Relaxed structures from a DFT study of Hf(CH3)2 adsorbed on Si-terminated HfSi(210) (axes b < c < a)

They can include metastable forms and reference structures, such as a clean host or a free molecule. Learned potentials proposed many of the starting structures, and made any amorphous part.

A slab (C2H6Hf25Si24), relaxed in rev-vdW-DF2 with the first 20 atoms held:
57
Lattice="11.48 0 0 -4.7718 9.3161 0 0 0 22.5" pbc="T T F"
Si 0.788 1.233 6
Si 4.815 4.577 6
Si -1.598 5.891 6
Si 2.429 9.235 6
Hf 9.566 1.217 6.156
Hf 3.223 2.393 6.156
Hf 7.18 5.875 6.156
Hf 0.837 7.051 6.156
Hf 6.514 2.595 6.669
Hf 0.172 3.771 6.669
Hf 4.129 7.253 6.669
Hf -2.214 8.428 6.669
Si 4.923 0.411 6.825
Si 8.95 3.754 6.825
Si 2.537 5.069 6.825
Si 6.564 8.412 6.825
Si 2.329 3.303 8.543
Si 7.395 4.618 8.543
Si -0.057 7.961 8.543
Si 5.009 9.276 8.543
Hf 4.694 4.582 8.746
Hf 2.305 9.311 8.705
Hf 0.733 1.106 8.76
Hf -1.65 5.77 8.756
Hf 4.035 1.343 9.246
Hf 1.636 5.974 9.225
Hf 9.168 2.487 9.254
Si 0.066 3.754 9.349
Si 4.094 7.144 9.337
Hf 6.805 7.139 9.256
Si -2.312 8.423 9.343
Si 6.454 2.53 9.419
Si 2.507 7.972 10.963
Hf 2.231 3.345 11.195
Hf 7.369 4.547 11.205
Hf -0.158 8.012 11.194
Hf 4.917 9.168 11.227
Si -0.166 2.069 11.344
Si -2.525 6.742 11.333
Si 4.951 3.335 11.391
Hf 1.589 0.088 11.621
Hf -0.812 4.73 11.62
Hf 6.764 1.158 11.784
Hf 4.334 5.951 11.758
Si 3.955 1.212 12.051
Si 9.037 2.577 12.054
Si 1.572 5.887 12.119
Si 6.682 7.224 12.055
Hf 2.874 7.965 13.438
H 6.519 1.682 14.142
H 4.71 5.327 14.074
C 6.797 0.61 14.267
C 4.186 6.29 14.281
H 5.944 0.18 14.835
H 3.34 5.979 14.941
H 4.914 6.861 14.891
H 7.672 0.672 14.959

A slab (C2H6Hf25Si24), relaxed in rev-vdW-DF2 with the first 20 atoms held:
57
Lattice="11.48 0 0 -4.7718 9.3161 0 0 0 22.5" pbc="T T F"
Si 0.788 1.233 6
Si 4.815 4.577 6
Si -1.598 5.891 6
Si 2.429 9.235 6
Hf 9.566 1.217 6.156
Hf 3.223 2.393 6.156
Hf 7.18 5.875 6.156
Hf 0.837 7.051 6.156
Hf 6.514 2.595 6.669
Hf 0.172 3.771 6.669
Hf 4.129 7.253 6.669
Hf -2.214 8.428 6.669
Si 4.923 0.411 6.825
Si 8.95 3.754 6.825
Si 2.537 5.069 6.825
Si 6.564 8.412 6.825
Si 2.329 3.303 8.543
Si 7.395 4.618 8.543
Si -0.057 7.961 8.543
Si 5.009 9.276 8.543
Hf 4.69 4.652 8.705
Hf 2.308 9.24 8.746
Hf 0.736 1.112 8.756
Hf -1.653 5.764 8.76
Hf 4.022 1.316 9.225
Hf 1.65 6.001 9.246
Si 6.48 2.486 9.337
Hf 9.191 2.481 9.256
Si 0.075 3.765 9.343
Hf 6.782 7.145 9.254
Si -2.32 8.412 9.349
Si 4.068 7.188 9.42
Si 4.893 3.314 10.963
Hf 2.228 3.354 11.195
Hf 7.303 4.51 11.227
Hf -0.155 8.003 11.195
Hf 4.983 9.205 11.205
Si -0.138 2.084 11.332
Si -2.552 6.727 11.345
Si 2.565 7.993 11.391
Hf 1.574 0.072 11.621
Hf -0.796 4.746 11.621
Hf 6.721 1.293 11.757
Hf 4.378 5.816 11.784
Si 3.958 1.229 12.119
Si 9.068 2.565 12.055
Si 1.57 5.87 12.052
Si 6.652 7.234 12.053
Hf 5.259 3.308 13.439
H 7.088 0.665 14.067
H 4.128 6.341 14.136
C 6.573 1.631 14.281
C 4.414 5.271 14.267
H 3.564 4.84 14.839
H 5.731 1.319 14.946
H 7.309 2.193 14.89
H 5.29 5.342 14.957

A slab (C2H6Hf25Si24), relaxed in rev-vdW-DF2 with the first 20 atoms held:
57
Lattice="11.48 0 0 -4.7718 9.3161 0 0 0 22.5" pbc="T T F"
Si 0.788 1.233 6
Si 4.815 4.577 6
Si -1.598 5.891 6
Si 2.429 9.235 6
Hf 9.566 1.217 6.156
Hf 3.223 2.393 6.156
Hf 7.18 5.875 6.156
Hf 0.837 7.051 6.156
Hf 6.514 2.595 6.669
Hf 0.172 3.771 6.669
Hf 4.129 7.253 6.669
Hf -2.214 8.428 6.669
Si 4.923 0.411 6.825
Si 8.95 3.754 6.825
Si 2.537 5.069 6.825
Si 6.564 8.412 6.825
Si 2.329 3.303 8.543
Si 7.395 4.618 8.543
Si -0.057 7.961 8.543
Si 5.009 9.276 8.543
Hf 4.69 4.653 8.704
Hf 2.308 9.24 8.746
Hf 0.736 1.112 8.756
Hf -1.654 5.764 8.76
Hf 4.022 1.316 9.225
Hf 1.65 6.001 9.246
Si 6.48 2.486 9.337
Hf 9.191 2.481 9.256
Si 0.074 3.765 9.343
Hf 6.782 7.145 9.254
Si -2.32 8.412 9.349
Si 4.068 7.189 9.419
Si 4.892 3.314 10.962
Hf 2.227 3.354 11.195
Hf 7.302 4.51 11.227
Hf -0.155 8.003 11.195
Hf 4.982 9.205 11.205
Si -0.139 2.084 11.333
Si -2.552 6.727 11.344
Si 2.564 7.994 11.391
Hf 1.574 0.072 11.621
Hf -0.796 4.747 11.621
Hf 6.72 1.294 11.758
Hf 4.378 5.817 11.784
Si 3.957 1.229 12.118
Si 9.068 2.566 12.055
Si 1.57 5.87 12.051
Si 6.652 7.235 12.053
Hf 5.255 3.31 13.439
H 7.088 0.669 14.07
H 4.136 6.347 14.131
C 6.57 1.635 14.282
C 4.413 5.275 14.266
H 3.559 4.851 14.838
H 5.728 1.323 14.947
H 7.304 2.199 14.891
H 5.288 5.341 14.957
